Relaxed surfaces of Ni2LiSn2 (P-3m1)

Miller indices refer to the conventional cell with roughly a = 4.3 Å, c = 5.0 Å. A slab's termination, or an adsorbate's site, needn't be the most stable one. Unless it was free, the lattice is the bulk crystal's, which may come from another functional.

A (10-10) slab (8 Li, 16 Ni and 16 Sn atoms), relaxed in r2SCAN:
40
Lattice="5.0894 0 0 0 8.6136 0 0 0 29.1993" pbc="T T F"
Li 0.241 0 7.151
Sn 3.345 2.15 8.3
Sn 3.345 6.464 8.3
Ni 0.757 2.125 8.621
Ni 0.757 6.488 8.621
Ni 4.246 4.307 9.548
Ni 4.279 0 9.575
Sn 1.652 4.307 9.608
Sn 1.693 0 9.689
Li 5.029 2.153 10.906
Li 5.029 6.461 10.906
Sn 3.449 0 12.121
Ni 0.839 4.307 12.133
Sn 3.431 4.307 12.072
Ni 0.851 0 12.152
Sn 1.669 2.162 13.358
Ni 4.259 2.158 13.356
Sn 1.669 6.452 13.358
Ni 4.259 6.455 13.356
Li 0.012 0 14.609
Li 5.077 4.307 14.591
Ni 0.831 2.149 15.843
Sn 3.421 2.145 15.841
Ni 0.831 6.465 15.843
Sn 3.421 6.469 15.841
Ni 4.238 4.307 17.047
Sn 1.658 0 17.127
Ni 4.25 0 17.067
Sn 1.641 4.307 17.078
Li 0.061 2.154 18.293
Li 0.061 6.46 18.293
Sn 3.396 4.307 19.51
Sn 3.437 0 19.591
Ni 0.81 4.307 19.625
Ni 0.843 0 19.651
Ni 4.332 2.182 20.578
Ni 4.332 6.432 20.578
Sn 1.744 2.157 20.899
Sn 1.744 6.457 20.899
Li 4.848 4.307 22.048

A (10-10) slab (4 Li, 8 Ni and 8 Sn atoms), relaxed in r2SCAN with the first 7 atoms held:
20
Lattice="4.3068 0 0 0 5.0894 0 0 0 27.956" pbc="T T F"
Sn 2.153 1.659 12.113
Ni 2.153 4.254 12.113
Li 0 0 13.356
Ni 2.153 0.836 14.6
Sn 2.153 3.431 14.6
Sn 0 1.659 15.843
Ni 0 4.254 15.843
Sn 2.153 3.339 7.112
Ni 2.153 0.75 7.391
Ni 0 4.24 8.321
Sn 0 1.643 8.394
Li 2.153 5.044 9.67
Sn 0 3.429 10.847
Ni 0 0.838 10.903
Li 2.153 0.092 17.072
Sn 0 3.401 18.295
Ni 0 0.821 18.402
Ni 2.153 4.329 19.381
Sn 2.153 1.747 19.715
Li 0 4.829 20.807

A (11-20) slab (6 Li, 12 Ni and 12 Sn atoms), relaxed in r2SCAN:
30
Lattice="5.0894 0 0 0 7.4596 0 0 0 25.0471" pbc="T T F"
Li 0 0 6.939
Sn 1.759 2.458 7.09
Sn 3.33 5.002 7.09
Ni 4.339 2.641 7.359
Ni 0.75 4.818 7.359
Ni 0.828 1.219 9.248
Ni 4.261 6.241 9.248
Sn 3.425 1.25 9.293
Sn 1.665 6.21 9.293
Li 0 3.73 9.397
Li 0 0 11.432
Sn 1.661 2.483 11.429
Sn 3.428 4.976 11.429
Ni 4.249 2.479 11.475
Ni 0.84 4.98 11.475
Sn 3.428 1.247 13.618
Ni 0.84 1.25 13.572
Li 0 3.73 13.615
Sn 1.661 6.213 13.618
Ni 4.249 6.209 13.572
Li 0 0 15.65
Sn 1.665 2.48 15.754
Ni 4.261 2.511 15.799
Ni 0.828 4.949 15.799
Sn 3.425 4.98 15.754
Ni 0.75 1.088 17.688
Ni 4.339 6.371 17.688
Sn 3.33 1.272 17.957
Sn 1.759 6.188 17.957
Li 0 3.73 18.108

A (0001) slab (3 Li, 6 Ni and 6 Sn atoms), relaxed in r2SCAN:
15
Lattice="4.3068 0 0 -2.1534 3.7298 0 0 0 27.7758" pbc="T T F"
Sn 0 2.487 7.165
Ni 2.153 1.243 7.942
Li 0 0 8.709
Ni 0 2.487 9.677
Sn 2.153 1.243 10.422
Sn 0 2.487 12.249
Ni 2.153 1.243 13.04
Li 0 0 13.888
Ni 0 2.487 14.735
Sn 2.153 1.243 15.527
Sn 0 2.487 17.354
Ni 2.153 1.243 18.099
Li 0 0 19.067
Ni 0 2.487 19.834
Sn 2.153 1.243 20.611

A (02-21) slab (6 Li, 12 Ni and 12 Sn atoms), relaxed in r2SCAN:
30
Lattice="4.3068 0 0 -2.1534 10.8405 0 0 0 24.7776" pbc="T T F"
Ni 2.153 1.13 7.519
Sn 0 2.378 7.945
Li 2.153 6.273 7.857
Sn 0 9.531 7.916
Ni 0 0.004 8.798
Ni 0 7.287 9.109
Sn 0 4.87 9.618
Li 2.153 1.271 9.812
Sn 2.153 8.482 9.834
Ni 2.153 6.076 10.528
Ni 0 2.504 10.641
Sn 0 0.152 11.456
Sn 2.153 3.712 11.529
Li 0 7.28 11.569
Ni 2.153 1.348 12.349
Ni 2.153 8.563 12.428
Li 0 2.631 13.208
Sn 2.153 6.2 13.249
Sn 0 9.759 13.322
Ni 0 7.408 14.137
Ni 2.153 3.836 14.249
Sn 2.153 1.43 14.943
Li 2.153 8.641 14.965
Sn 0 5.042 15.16
Ni 0 2.625 15.668
Ni 0 9.907 15.98
Sn 0 7.534 16.833
Sn 0 0.381 16.862
Li 2.153 3.639 16.921
Ni 2.153 8.782 17.259
